Relaxed structures from a DFT study of interstitial H in amorphous In-Ga-Zn oxide (In:Ga:Zn = 5:1:6)

They can include metastable forms and reference structures, such as a clean host or a free molecule. Learned potentials proposed many of the starting structures, and made any amorphous part.

A periodic cell (Ga6HIn30O90Zn36, charge +1), relaxed in r2SCAN:
163
Lattice="12.7451 0 0 0 12.7451 0 0 0 12.7451" pbc="T T T"
O 6.204 1.595 0
O 9.056 12.652 0.145
O 6.78 4.503 0.169
Ga 2.971 5.142 0.183
O 10.571 6.317 0.275
O 1.129 11.53 0.27
O 3.766 3.497 0.524
O 4.809 11.018 0.5
O 4.147 6.479 0.566
O 9.276 8.806 0.677
O 1.309 1.769 0.801
Zn 8.547 3.984 0.829
Zn 11.321 9.236 0.837
O 1.392 5.695 1.022
Zn 2.984 11.639 1.05
Zn 12.53 2.905 1.108
Zn 12.367 12.501 1.067
In 5.767 3.089 1.436
H 8.726 9.164 1.427
O 10.924 11.06 1.367
Zn 8.919 11.25 1.394
O 2.589 9.464 1.505
In 9.174 6.788 1.709
O 7.153 7.029 1.749
Zn 3.295 7.618 1.824
In 9.446 1.389 1.855
In 5.662 9.619 1.915
O 11.535 1.24 2.065
In 2.661 2.305 2.212
O 7.693 2.542 2.161
O 9.179 4.825 2.43
O 7.745 10.027 2.406
O 12.234 8.722 2.509
O 2.994 12.627 2.777
O 4.633 2.121 2.877
O 12.309 3.857 2.853
O 2.875 4.277 3.009
O 4.826 8.065 3.107
In 1.117 5.397 3.214
In 1.327 9.449 3.168
O 0.41 11.427 3.164
O 9.082 12.358 3.152
O 5.941 4.614 3.378
Zn 6.216 6.634 3.428
O 2.054 7.334 3.367
In 11.062 11.407 3.474
O 9.687 7.496 3.59
O 5.37 10.982 3.577
In 4.86 0.286 3.712
Zn 10.697 4.804 3.659
O 1.354 1.768 3.948
O 9.723 2.372 3.945
In 7.886 3.658 3.938
Zn 7.341 11.445 3.897
Ga 1.552 12.64 3.918
Ga 11.417 8.051 3.981
In 11.884 2.083 4.079
O 12.017 6.208 4.117
Zn 8.474 9.018 4.055
Ga 4.256 4.369 4.227
O 6.83 0.495 4.553
O 10.367 9.787 4.564
O 11.204 0.166 4.934
Zn 9.18 0.764 4.869
O 7.282 7.516 4.868
In 3.51 7.801 4.872
O 2.488 9.759 4.903
O 9.25 4.837 5.163
O 4.317 5.921 5.323
Zn 4.362 10.544 5.264
O 1.545 4.929 5.43
Zn 8.948 6.691 5.415
O 7.665 10.227 5.488
O 3.878 3.148 5.598
O 12.435 8.405 5.58
O 1.42 12.332 5.706
O 4.333 12.497 5.79
In 1.765 2.854 5.868
O 7.101 3.046 5.921
O 12.454 2.564 6.076
In 0.161 6.373 6.072
Zn 6.623 8.569 6.319
O 4.708 8.941 6.305
Zn 12.354 12.479 6.4
In 6.3 0.709 6.519
O 2.005 7.429 6.561
In 10.806 9.421 6.609
O 8.656 0.297 6.698
Zn 5.481 3.559 6.753
Zn 8.559 4.017 6.779
O 9.882 7.585 6.848
In 1.386 9.467 6.841
Ga 8.185 11.202 6.936
Ga 2.815 12.474 6.898
In 3.066 5.651 7.072
O 12.4 10.619 7.222
O 11.877 5.402 7.533
O 2.272 1.397 7.57
Zn 11.701 3.477 7.585
O 2.783 10.83 7.728
O 6.599 11.683 7.721
O 5.259 1.793 7.89
O 9.751 2.992 7.895
O 9.556 10.537 7.894
O 4.612 4.593 8.091
O 11.872 0.334 8.175
O 1.926 4.217 8.227
In 9.923 0.956 8.259
O 8.293 5.474 8.264
O 6.581 8.476 8.307
Zn 4.544 8.76 8.299
In 10.345 6.325 8.495
In 3.427 2.775 8.737
O 3.562 7.117 8.847
Zn 0.731 1.268 8.955
O 0.888 9.039 9.123
Zn 12.381 11.326 9.105
O 12.243 2.838 9.399
In 7.126 6.825 9.378
Zn 8.82 3.887 9.478
Zn 5.986 1.557 9.628
In 6.43 10.896 9.616
Zn 9.602 9.739 9.68
Zn 2.455 10.559 9.695
Zn 4.171 5.462 9.818
O 4.569 10.07 9.839
O 1.274 12.162 9.85
O 10.404 7.921 9.883
In 1.962 7.483 10.129
O 7.494 2.771 10.197
In 0.92 4.23 10.19
O 10.216 4.926 10.237
O 9.697 0.946 10.304
O 1.989 2.265 10.404
O 4.712 2.88 10.413
Zn 12.106 8.8 10.42
O 0.269 6.293 10.451
O 11.174 10.667 10.489
O 5.827 5.795 10.648
O 6.421 12.731 10.631
O 8.057 10.242 10.654
Zn 6.219 3.9 11.146
O 2.68 5.282 11.067
In 11.06 2.619 11.178
Zn 9.778 6.506 11.297
O 7.954 7.13 11.311
O 2.603 9.147 11.286
Zn 10.555 12.228 11.489
In 1.352 0.487 11.704
In 7.997 1.246 11.661
Zn 3.537 2.255 11.806
Zn 4.433 9.598 11.795
O 11.981 0.773 11.924
Zn 7.815 8.962 12.007
O 12.443 3.937 12.139
O 3.402 0.374 12.246
O 12.552 8.43 12.315
Zn 5.294 12.687 12.328
In 12.543 6.132 12.514
O 5.957 8.722 12.648
O 9.499 2.617 12.65
In 6.161 6.568 12.7
Zn 1.339 9.602 12.705

A periodic cell (Ga6HIn30O90Zn36, charge +1), relaxed in HSE06:
163
Lattice="12.7451 0 0 0 12.7451 0 0 0 12.7451" pbc="T T T"
O 6.229 1.595 0.011
O 9.058 12.661 0.146
O 6.762 4.495 0.18
Ga 2.972 5.135 0.194
O 10.593 6.381 0.272
O 1.139 11.542 0.276
O 3.773 3.495 0.542
O 4.812 11.02 0.494
O 4.145 6.471 0.573
O 9.254 8.823 0.68
O 1.328 1.785 0.802
Zn 8.532 3.974 0.831
Zn 11.315 9.221 0.856
O 1.386 5.683 1.028
Zn 12.543 2.909 1.119
Zn 2.992 11.658 1.054
Zn 12.358 12.5 1.063
In 5.771 3.073 1.442
H 8.693 9.167 1.422
O 10.929 11.056 1.388
Zn 8.933 11.256 1.401
O 2.584 9.458 1.507
In 9.184 6.79 1.706
O 7.171 7.003 1.727
Zn 3.304 7.618 1.833
In 9.449 1.392 1.866
In 5.654 9.636 1.915
O 11.531 1.245 2.067
In 2.666 2.31 2.218
O 7.7 2.549 2.175
O 9.192 4.832 2.41
O 7.731 10.036 2.403
O 12.252 8.72 2.518
O 2.996 12.616 2.797
O 4.633 2.09 2.853
O 12.32 3.854 2.869
O 2.864 4.268 3.025
O 4.831 8.08 3.106
In 1.12 5.397 3.219
In 1.336 9.447 3.162
O 0.408 11.415 3.18
O 9.082 12.366 3.157
O 5.934 4.617 3.388
Zn 6.227 6.644 3.407
O 2.062 7.326 3.374
In 11.065 11.409 3.481
O 9.705 7.506 3.573
O 5.361 10.995 3.569
In 4.85 0.286 3.731
Zn 10.701 4.801 3.652
O 1.352 1.764 3.939
O 9.73 2.375 3.945
In 7.887 3.668 3.938
Zn 7.332 11.448 3.9
Ga 1.543 12.639 3.914
Ga 11.431 8.044 3.98
Zn 8.48 9.024 4.047
In 11.885 2.084 4.078
O 12.03 6.205 4.116
Ga 4.25 4.386 4.232
O 6.808 0.486 4.581
O 10.378 9.79 4.562
O 7.298 7.518 4.848
O 11.215 0.169 4.921
Zn 9.193 0.769 4.876
In 3.501 7.795 4.878
O 2.473 9.743 4.903
O 9.247 4.84 5.144
Zn 4.348 10.534 5.249
O 4.291 5.923 5.337
O 1.544 4.928 5.448
Zn 8.961 6.694 5.402
O 7.668 10.234 5.486
O 3.868 3.146 5.581
O 12.431 8.389 5.582
O 1.422 12.353 5.702
In 1.767 2.85 5.843
O 4.327 12.485 5.8
O 7.103 3.075 5.905
O 12.466 2.582 6.063
In 0.16 6.369 6.071
Zn 6.615 8.548 6.302
O 4.702 8.935 6.292
Zn 12.354 12.468 6.393
In 6.282 0.675 6.532
O 1.994 7.425 6.571
In 10.811 9.407 6.596
O 8.679 0.292 6.711
Zn 5.469 3.544 6.742
Zn 8.564 4.021 6.766
O 9.897 7.576 6.839
In 1.382 9.459 6.839
Ga 8.201 11.202 6.928
Ga 2.805 12.478 6.897
In 3.047 5.643 7.08
O 12.399 10.606 7.205
O 11.871 5.42 7.528
O 2.281 1.406 7.567
Zn 11.72 3.492 7.59
O 2.756 10.836 7.723
O 6.626 11.681 7.733
O 5.273 1.787 7.885
O 9.76 2.995 7.885
O 9.556 10.502 7.868
O 4.589 4.579 8.085
O 11.87 0.338 8.164
In 9.937 0.977 8.258
O 1.927 4.228 8.261
O 8.296 5.47 8.26
O 6.568 8.384 8.278
Zn 4.57 8.726 8.303
In 10.338 6.329 8.489
In 3.42 2.779 8.739
O 3.536 7.11 8.857
Zn 0.731 1.272 8.96
O 0.87 9.048 9.124
Zn 12.382 11.327 9.09
O 12.242 2.847 9.417
In 7.123 6.785 9.384
Zn 8.836 3.887 9.469
Zn 6.002 1.584 9.63
In 6.422 10.935 9.629
Zn 9.588 9.739 9.664
Zn 2.449 10.565 9.685
Zn 4.152 5.461 9.82
O 4.592 10.066 9.828
O 10.405 7.923 9.868
O 1.266 12.167 9.86
In 1.944 7.508 10.112
O 7.503 2.786 10.217
In 0.926 4.226 10.21
O 10.211 4.952 10.226
O 9.701 0.971 10.297
O 1.981 2.256 10.406
O 4.7 2.869 10.406
Zn 12.085 8.819 10.434
O 0.305 6.291 10.482
O 11.155 10.681 10.466
O 6.432 0.006 10.635
O 8.023 10.203 10.625
O 5.813 5.787 10.652
O 2.684 5.231 11.088
In 11.078 2.607 11.197
Zn 6.203 3.894 11.157
Zn 9.784 6.523 11.293
O 7.943 7.109 11.304
O 2.605 9.154 11.267
Zn 10.552 12.243 11.473
In 1.359 0.484 11.711
In 8.01 1.262 11.671
Zn 3.516 2.273 11.809
Zn 4.438 9.595 11.787
O 11.992 0.768 11.924
Zn 7.795 8.939 11.999
O 12.431 3.942 12.146
O 3.404 0.385 12.246
O 12.558 8.451 12.317
Zn 5.293 12.706 12.329
In 12.553 6.137 12.522
O 9.509 2.616 12.656
In 6.151 6.557 12.704
O 5.943 8.709 12.666
Zn 1.353 9.612 12.699

A periodic cell (Ga6HIn30O90Zn36, charge +1), relaxed in r2SCAN:
163
Lattice="12.7451 0 0 0 12.7451 0 0 0 12.7451" pbc="T T T"
O 6.79 4.461 0.16
Ga 2.972 5.131 0.171
O 1.155 11.523 0.234
O 9.01 12.493 0.169
O 10.553 6.286 0.331
O 4.76 11.032 0.421
O 3.767 3.478 0.491
O 4.152 6.454 0.597
O 9.35 8.883 0.676
O 1.275 1.734 0.8
Zn 8.607 3.974 0.83
Zn 11.318 9.196 0.798
O 1.387 5.698 0.985
Zn 2.973 11.689 1.028
Zn 12.495 2.881 1.101
Zn 12.422 12.511 1.084
In 5.802 2.954 1.35
Zn 8.97 10.849 1.284
O 10.996 11.069 1.332
O 2.607 9.481 1.501
In 9.125 6.969 1.699
In 9.406 1.235 1.815
Zn 3.292 7.636 1.8
O 7.057 6.779 1.873
In 5.597 9.772 1.894
O 11.512 1.235 2.058
O 7.733 2.523 2.14
In 2.653 2.305 2.17
O 9.158 4.915 2.406
O 12.245 8.747 2.507
O 7.628 10.026 2.519
H 6.149 5.274 2.662
O 4.625 2.14 2.845
O 12.301 3.877 2.826
O 2.979 12.672 2.759
O 2.858 4.299 2.936
O 4.758 8.229 3.121
O 0.423 11.458 3.138
O 5.923 4.498 3.224
In 1.104 5.42 3.165
In 1.334 9.481 3.15
O 9.082 12.313 3.177
O 2.061 7.343 3.343
In 11.063 11.428 3.43
Zn 10.715 4.886 3.568
Zn 6.33 7.263 3.566
O 9.688 7.537 3.626
O 5.298 11.059 3.59
In 4.823 0.345 3.751
O 1.347 1.804 3.933
O 9.726 2.337 3.947
In 8.016 3.651 3.905
Zn 7.316 11.494 3.867
Ga 1.538 12.678 3.908
Ga 11.437 8.087 3.986
In 11.862 2.107 4.064
O 12.042 6.244 4.093
Zn 8.559 9.134 4.081
Ga 4.187 4.408 4.18
O 6.804 0.533 4.577
O 10.425 9.82 4.591
O 11.222 0.17 4.916
Zn 9.193 0.732 4.87
In 3.466 7.814 4.883
O 2.458 9.763 4.917
O 7.376 7.61 5.058
O 9.353 4.863 5.151
O 4.348 5.939 5.252
Zn 4.325 10.544 5.251
O 1.576 4.94 5.396
Zn 9.041 6.705 5.441
O 3.886 3.163 5.537
O 7.694 10.3 5.508
O 12.446 8.396 5.609
O 1.41 12.352 5.693
O 7.131 3.216 5.826
O 4.307 12.495 5.815
In 1.758 2.863 5.858
O 12.449 2.594 6.059
In 0.164 6.356 6.059
O 4.718 8.945 6.303
Zn 6.662 8.734 6.427
Zn 12.342 12.468 6.387
In 6.256 0.609 6.54
O 2.019 7.415 6.55
In 10.827 9.426 6.643
O 8.657 0.327 6.72
Zn 5.503 3.566 6.687
Zn 8.577 4.091 6.766
O 9.918 7.596 6.906
In 1.37 9.447 6.863
Ga 2.782 12.458 6.908
In 3.082 5.644 7.047
Ga 8.239 11.238 6.966
O 12.411 10.631 7.245
O 11.902 5.407 7.547
O 2.283 1.402 7.556
Zn 11.69 3.486 7.572
O 2.777 10.812 7.726
O 6.611 11.627 7.727
O 5.308 1.828 7.851
O 9.738 3.03 7.895
O 9.578 10.539 7.937
O 4.622 4.584 8.046
O 11.87 0.351 8.156
O 1.933 4.202 8.191
In 9.928 0.997 8.271
O 8.305 5.516 8.294
Zn 4.504 8.76 8.297
O 6.575 8.556 8.401
In 10.386 6.328 8.544
In 3.451 2.778 8.707
O 3.561 7.099 8.829
Zn 0.731 1.281 8.927
O 0.905 9.005 9.119
Zn 12.354 11.362 9.117
O 12.227 2.833 9.39
In 7.167 6.876 9.427
Zn 8.82 3.91 9.491
Zn 6.026 1.555 9.597
In 6.441 10.799 9.607
Zn 9.605 9.741 9.733
Zn 2.442 10.534 9.7
Zn 4.198 5.453 9.789
O 4.538 10.061 9.845
O 1.281 12.161 9.823
O 10.405 7.919 9.93
In 1.963 7.442 10.139
O 7.53 2.737 10.198
In 0.916 4.218 10.166
O 9.721 0.892 10.311
O 10.208 4.946 10.271
O 1.993 2.274 10.371
O 4.742 2.879 10.379
O 0.259 6.256 10.431
Zn 12.122 8.804 10.427
O 11.198 10.655 10.508
O 5.843 5.793 10.636
O 6.429 12.691 10.554
O 8.041 10.186 10.695
O 2.697 5.282 11.045
Zn 6.265 3.898 11.116
In 11.057 2.581 11.184
O 2.611 9.094 11.293
Zn 9.775 6.529 11.352
O 7.938 7.125 11.395
In 8.026 1.146 11.639
Zn 10.562 12.169 11.578
In 1.346 0.485 11.674
Zn 3.529 2.277 11.751
Zn 4.443 9.536 11.786
O 11.984 0.749 11.916
O 12.435 3.912 12.131
Zn 7.879 8.973 12.14
O 3.394 0.409 12.218
Zn 5.264 12.653 12.196
O 12.594 8.393 12.303
In 12.511 6.108 12.498
O 9.489 2.545 12.647
O 6.239 1.488 12.705
In 6.156 6.546 12.707
O 5.965 8.706 12.719
Zn 1.352 9.592 12.702

A periodic cell (Ga6HIn30O90Zn36, charge +1), relaxed in HSE06:
163
Lattice="12.7451 0 0 0 12.7451 0 0 0 12.7451" pbc="T T T"
O 6.774 4.456 0.168
Ga 2.975 5.131 0.178
O 1.16 11.532 0.242
O 9.018 12.51 0.167
O 10.572 6.33 0.323
O 4.767 11.034 0.425
O 3.772 3.48 0.503
O 4.157 6.447 0.61
O 9.338 8.888 0.673
O 1.291 1.745 0.801
Zn 8.594 3.969 0.828
Zn 11.311 9.186 0.816
O 1.384 5.689 0.989
Zn 2.979 11.702 1.035
Zn 12.506 2.883 1.112
Zn 12.406 12.506 1.08
Zn 8.976 10.857 1.282
In 5.808 2.944 1.355
O 10.991 11.066 1.364
O 2.601 9.477 1.505
In 9.136 6.972 1.692
In 9.407 1.239 1.823
O 7.077 6.776 1.849
Zn 3.308 7.642 1.814
In 5.604 9.785 1.895
O 11.504 1.239 2.063
O 7.742 2.533 2.149
In 2.657 2.304 2.174
O 9.171 4.924 2.389
O 12.268 8.739 2.512
O 7.624 10.046 2.517
H 6.102 5.257 2.639
O 4.624 2.097 2.807
O 12.311 3.875 2.84
O 2.975 12.657 2.783
O 2.843 4.281 2.954
O 4.768 8.248 3.127
In 1.341 9.479 3.147
O 5.895 4.497 3.217
In 1.11 5.421 3.165
O 0.413 11.444 3.156
O 9.076 12.335 3.192
O 2.077 7.332 3.35
In 11.056 11.44 3.444
Zn 6.342 7.266 3.532
Zn 10.726 4.893 3.561
O 9.709 7.55 3.604
O 5.297 11.071 3.583
In 4.812 0.342 3.766
O 1.339 1.796 3.923
In 8.035 3.675 3.896
Zn 7.312 11.505 3.878
Ga 1.522 12.675 3.904
O 9.73 2.347 3.955
Ga 11.453 8.085 3.982
In 11.857 2.111 4.066
O 12.065 6.245 4.089
Zn 8.568 9.148 4.075
Ga 4.174 4.418 4.189
O 6.768 0.526 4.627
O 10.438 9.824 4.59
O 11.225 0.179 4.913
Zn 9.194 0.748 4.888
In 3.46 7.802 4.893
O 2.443 9.743 4.916
O 7.39 7.629 5.022
O 9.374 4.881 5.132
Zn 4.306 10.525 5.225
O 4.324 5.934 5.267
O 1.58 4.932 5.421
Zn 9.049 6.72 5.42
O 3.876 3.144 5.514
O 7.699 10.312 5.511
O 12.443 8.382 5.611
O 1.403 12.37 5.69
In 1.76 2.851 5.828
O 7.13 3.313 5.787
O 4.283 12.469 5.821
O 12.461 2.61 6.049
In 0.166 6.35 6.054
O 4.712 8.938 6.292
Zn 6.658 8.72 6.41
Zn 12.336 12.457 6.385
In 6.198 0.524 6.57
O 2.011 7.408 6.557
In 10.834 9.412 6.631
O 8.679 0.319 6.743
Zn 5.494 3.539 6.669
Zn 8.589 4.113 6.748
O 9.929 7.592 6.896
In 1.366 9.433 6.867
Ga 2.758 12.454 6.91
Ga 8.263 11.237 6.965
In 3.063 5.633 7.057
O 12.411 10.616 7.233
O 11.897 5.428 7.54
O 2.289 1.408 7.553
Zn 11.709 3.504 7.576
O 2.747 10.813 7.725
O 6.637 11.595 7.746
O 5.323 1.814 7.843
O 9.745 3.037 7.878
O 9.586 10.504 7.916
O 4.598 4.561 8.034
O 11.868 0.355 8.151
O 1.936 4.217 8.237
In 9.943 1.022 8.269
O 8.308 5.522 8.291
Zn 4.534 8.726 8.302
O 6.569 8.486 8.378
In 10.378 6.333 8.535
In 3.441 2.778 8.707
O 3.542 7.089 8.835
Zn 0.73 1.286 8.936
O 0.899 9.003 9.123
Zn 12.357 11.363 9.104
O 12.226 2.842 9.406
In 7.162 6.847 9.429
Zn 8.831 3.912 9.474
Zn 6.039 1.579 9.6
In 6.436 10.824 9.633
Zn 9.599 9.737 9.719
Zn 2.433 10.53 9.694
Zn 4.184 5.445 9.784
O 4.559 10.053 9.84
O 1.275 12.165 9.836
O 10.408 7.918 9.915
In 1.957 7.452 10.131
O 7.536 2.754 10.212
In 0.922 4.217 10.189
O 9.722 0.921 10.302
O 10.203 4.966 10.255
O 1.984 2.267 10.377
O 4.729 2.869 10.371
Zn 12.11 8.812 10.438
O 0.29 6.255 10.463
O 11.185 10.666 10.49
O 5.831 5.789 10.635
O 6.437 12.707 10.559
O 8.023 10.155 10.675
Zn 6.249 3.895 11.123
O 2.703 5.258 11.062
In 11.075 2.573 11.199
Zn 9.781 6.538 11.343
O 2.613 9.094 11.28
O 7.928 7.103 11.386
In 8.038 1.166 11.644
Zn 10.559 12.188 11.551
In 1.353 0.479 11.684
Zn 3.512 2.291 11.755
Zn 4.444 9.537 11.787
O 11.994 0.747 11.918
O 12.427 3.916 12.137
Zn 7.867 8.949 12.131
O 3.396 0.416 12.22
Zn 5.267 12.671 12.207
O 12.595 8.409 12.307
In 12.521 6.114 12.507
O 9.5 2.548 12.647
O 6.263 1.494 12.712
In 6.149 6.54 12.706
O 5.956 8.698 12.73
Zn 1.362 9.597 12.699

A periodic cell (Ga6HIn30O90Zn36, charge -1), relaxed in r2SCAN:
163
Lattice="12.7451 0 0 0 12.7451 0 0 0 12.7451" pbc="T T T"
O 6.231 1.542 0.031
O 6.825 4.5 0.149
Ga 2.977 5.156 0.167
O 10.521 6.291 0.249
O 9.032 12.534 0.178
O 1.157 11.534 0.266
O 3.784 3.512 0.514
O 4.151 6.498 0.543
O 4.807 11.002 0.512
O 9.381 8.915 0.566
O 1.312 1.772 0.802
Zn 8.623 4.012 0.841
Zn 11.335 9.212 0.779
O 1.383 5.699 0.994
Zn 12.513 2.889 1.101
Zn 3 11.63 1.066
Zn 12.387 12.52 1.057
Zn 8.987 10.847 1.202
O 11.007 11.073 1.335
In 5.815 3.086 1.415
O 2.588 9.47 1.526
In 9.152 7.024 1.652
O 7.111 7.068 1.71
In 9.407 1.272 1.826
Zn 3.317 7.63 1.821
In 5.711 9.599 1.909
O 11.524 1.258 2.047
In 2.68 2.317 2.195
O 7.738 2.567 2.16
O 9.133 4.98 2.403
O 12.234 8.73 2.5
O 7.696 10.069 2.488
O 12.295 3.891 2.822
O 2.982 12.671 2.762
O 4.654 2.135 2.855
O 2.884 4.291 2.991
O 4.832 8.062 3.114
In 1.119 5.408 3.192
In 1.324 9.446 3.182
O 0.425 11.426 3.17
O 9.114 12.357 3.187
O 5.958 4.635 3.386
Zn 6.251 6.654 3.425
O 2.068 7.334 3.364
In 11.056 11.415 3.433
Zn 10.671 4.889 3.572
O 9.676 7.526 3.607
O 5.321 10.99 3.569
In 4.852 0.293 3.707
O 1.352 1.8 3.932
O 9.737 2.4 3.947
In 7.921 3.691 3.927
Zn 7.35 11.485 3.859
Ga 1.537 12.671 3.905
Ga 11.405 8.084 3.98
Zn 8.452 9.056 4.049
In 11.879 2.127 4.059
O 12.018 6.236 4.094
Ga 4.266 4.37 4.212
O 6.816 0.524 4.516
O 10.381 9.812 4.571
O 11.273 0.181 4.895
Zn 9.254 0.764 4.852
O 7.27 7.555 4.901
In 3.529 7.802 4.878
O 2.489 9.748 4.917
O 9.262 4.867 5.155
O 4.291 5.907 5.327
Zn 4.385 10.541 5.262
O 1.53 4.932 5.404
Zn 8.936 6.718 5.427
O 7.653 10.267 5.506
O 3.887 3.142 5.578
O 12.432 8.408 5.583
O 1.441 12.361 5.693
O 4.352 12.504 5.79
In 1.771 2.867 5.877
O 7.113 3.075 5.931
O 12.463 2.573 6.067
In 0.146 6.371 6.054
O 4.715 8.941 6.319
Zn 6.65 8.607 6.401
Zn 12.372 12.481 6.385
In 6.345 0.775 6.487
O 1.995 7.417 6.562
In 10.801 9.439 6.616
O 8.715 0.306 6.656
Zn 5.484 3.59 6.755
Zn 8.597 4.041 6.785
O 9.89 7.598 6.864
In 1.397 9.457 6.855
Ga 2.837 12.479 6.884
Ga 8.181 11.23 6.951
In 3.054 5.654 7.081
O 12.416 10.622 7.214
O 11.889 5.393 7.532
O 2.283 1.391 7.574
Zn 11.703 3.463 7.586
H 6.077 6.581 7.664
O 2.782 10.841 7.718
O 6.661 11.844 7.77
O 5.274 1.816 7.875
O 9.771 2.95 7.887
O 9.574 10.579 7.909
O 4.542 4.541 8.105
O 11.895 0.327 8.165
O 1.894 4.189 8.194
In 9.933 0.919 8.265
O 8.437 5.425 8.282
Zn 4.59 8.79 8.324
O 6.683 8.906 8.413
In 10.38 6.323 8.522
In 3.435 2.763 8.75
O 3.561 7.151 8.858
Zn 0.741 1.264 8.954
O 0.907 9.051 9.125
Zn 12.408 11.322 9.102
In 7.011 6.836 9.17
O 12.252 2.823 9.401
Zn 8.842 3.862 9.484
Zn 6.008 1.5 9.602
In 6.498 10.819 9.581
Zn 9.602 9.737 9.697
Zn 2.505 10.584 9.7
Zn 4.19 5.495 9.806
O 10.443 7.926 9.877
O 4.543 10.14 9.852
O 1.298 12.167 9.853
In 1.96 7.491 10.15
O 7.521 2.718 10.194
In 0.924 4.223 10.178
O 9.711 0.907 10.31
O 10.248 4.858 10.312
O 2.005 2.269 10.41
O 4.749 2.831 10.411
O 0.273 6.275 10.431
Zn 12.119 8.812 10.426
O 11.212 10.665 10.486
O 6.417 12.685 10.628
O 5.834 5.76 10.651
O 8.141 10.349 10.732
O 2.686 5.276 11.047
Zn 6.261 3.887 11.116
O 7.916 7.179 11.115
In 11.04 2.633 11.175
Zn 9.7 6.493 11.275
O 2.624 9.131 11.306
Zn 10.555 12.197 11.521
In 1.366 0.495 11.707
In 8.003 1.164 11.663
Zn 3.575 2.251 11.809
Zn 4.463 9.606 11.782
O 11.988 0.771 11.912
Zn 7.904 8.959 12.003
O 12.452 3.924 12.139
O 3.416 0.38 12.256
O 12.614 8.398 12.298
Zn 5.302 12.65 12.308
In 12.503 6.113 12.492
In 6.176 6.577 12.633
O 5.994 8.735 12.606
O 9.489 2.568 12.661
Zn 1.362 9.604 12.714

A periodic cell (Ga6HIn30O90Zn36, charge -1), relaxed in HSE06:
163
Lattice="12.7451 0 0 0 12.7451 0 0 0 12.7451" pbc="T T T"
O 6.257 1.519 0.03
O 6.801 4.476 0.167
Ga 2.978 5.143 0.176
O 10.549 6.337 0.242
O 9.045 12.543 0.167
O 1.161 11.546 0.272
O 3.792 3.503 0.531
O 4.805 10.999 0.505
O 4.143 6.485 0.559
O 9.37 8.914 0.574
O 1.337 1.79 0.798
Zn 8.602 3.995 0.845
Zn 11.326 9.195 0.797
O 1.38 5.682 1.002
Zn 12.368 12.515 1.044
Zn 12.53 2.892 1.107
Zn 3.006 11.649 1.067
Zn 8.993 10.851 1.198
In 5.82 3.043 1.407
O 11.006 11.065 1.36
O 2.58 9.463 1.532
In 9.162 7.011 1.645
O 7.132 7.03 1.698
In 9.413 1.271 1.822
Zn 3.321 7.629 1.835
In 5.698 9.622 1.913
O 11.521 1.262 2.045
In 2.686 2.323 2.205
O 7.743 2.561 2.174
O 9.151 4.976 2.383
O 12.254 8.713 2.502
O 7.68 10.088 2.479
O 4.657 2.108 2.835
O 12.311 3.886 2.835
O 2.982 12.668 2.778
O 2.877 4.282 3.011
O 4.836 8.077 3.115
In 1.122 5.406 3.2
In 1.328 9.44 3.181
O 0.422 11.41 3.191
O 9.119 12.375 3.191
O 5.959 4.643 3.419
Zn 6.263 6.668 3.419
O 2.075 7.323 3.376
In 11.057 11.422 3.44
Zn 10.673 4.874 3.57
O 9.688 7.536 3.586
O 5.313 11.003 3.567
In 4.84 0.293 3.726
O 1.349 1.796 3.924
O 9.75 2.416 3.948
In 7.916 3.694 3.927
Zn 7.347 11.5 3.856
Ga 1.528 12.669 3.898
Ga 11.417 8.074 3.972
Zn 8.461 9.07 4.028
In 11.883 2.128 4.056
O 12.025 6.226 4.096
Ga 4.264 4.389 4.222
O 6.794 0.523 4.538
O 10.396 9.814 4.56
O 11.286 0.188 4.884
Zn 9.271 0.78 4.854
O 7.284 7.579 4.893
In 3.526 7.796 4.885
O 2.478 9.73 4.918
O 9.241 4.875 5.138
O 4.265 5.909 5.348
Zn 4.363 10.538 5.253
O 1.527 4.931 5.423
Zn 8.944 6.73 5.407
O 7.676 10.296 5.495
O 3.874 3.14 5.563
O 12.433 8.397 5.574
O 1.446 12.382 5.687
O 4.346 12.499 5.798
In 1.771 2.864 5.855
O 7.11 3.084 5.926
O 12.472 2.593 6.057
In 0.146 6.374 6.05
O 4.714 8.937 6.308
Zn 6.66 8.656 6.377
Zn 12.377 12.471 6.378
In 6.332 0.755 6.497
O 1.986 7.416 6.573
In 10.81 9.428 6.594
O 8.751 0.317 6.669
Zn 5.466 3.57 6.751
Zn 8.589 4.05 6.774
O 9.911 7.593 6.844
In 1.397 9.452 6.854
Ga 8.215 11.249 6.94
Ga 2.829 12.488 6.884
In 3.029 5.645 7.091
O 12.419 10.61 7.193
O 11.884 5.422 7.528
O 2.289 1.403 7.571
Zn 11.728 3.491 7.591
O 2.76 10.851 7.709
H 5.961 6.559 7.796
O 6.694 11.844 7.766
O 5.276 1.805 7.872
O 9.781 2.976 7.878
O 9.582 10.544 7.879
O 4.514 4.526 8.102
O 11.899 0.329 8.155
O 1.887 4.198 8.227
In 9.961 0.963 8.259
O 8.419 5.446 8.272
Zn 4.626 8.735 8.322
O 6.699 8.893 8.393
In 10.36 6.327 8.505
In 3.423 2.765 8.756
O 3.529 7.141 8.868
Zn 0.741 1.268 8.959
O 0.89 9.059 9.123
Zn 12.42 11.316 9.085
In 7.008 6.828 9.203
O 12.25 2.833 9.416
Zn 8.839 3.875 9.473
Zn 6.013 1.509 9.607
In 6.5 10.812 9.559
Zn 9.591 9.736 9.678
Zn 2.518 10.59 9.689
Zn 4.181 5.499 9.808
O 4.564 10.119 9.841
O 10.441 7.921 9.859
O 1.297 12.168 9.862
In 1.942 7.518 10.136
O 7.522 2.729 10.205
In 0.931 4.22 10.199
O 9.719 0.937 10.295
O 10.239 4.88 10.291
O 1.994 2.258 10.411
O 4.735 2.81 10.408
Zn 12.098 8.824 10.436
O 0.31 6.274 10.464
O 11.198 10.675 10.459
O 6.434 12.678 10.613
O 5.814 5.754 10.683
O 8.115 10.309 10.714
Zn 6.24 3.879 11.125
O 2.695 5.223 11.067
O 7.91 7.157 11.124
In 11.052 2.63 11.187
Zn 9.717 6.51 11.267
O 2.625 9.137 11.292
Zn 10.557 12.214 11.49
In 1.371 0.488 11.711
In 8.013 1.167 11.655
Zn 3.548 2.263 11.813
Zn 4.47 9.596 11.777
O 11.998 0.772 11.91
Zn 7.886 8.936 12.008
O 12.441 3.929 12.141
O 3.417 0.381 12.247
O 12.616 8.416 12.297
Zn 5.302 12.647 12.282
In 12.518 6.12 12.502
O 5.98 8.716 12.634
O 9.494 2.564 12.658
In 6.159 6.558 12.654
Zn 1.373 9.611 12.711
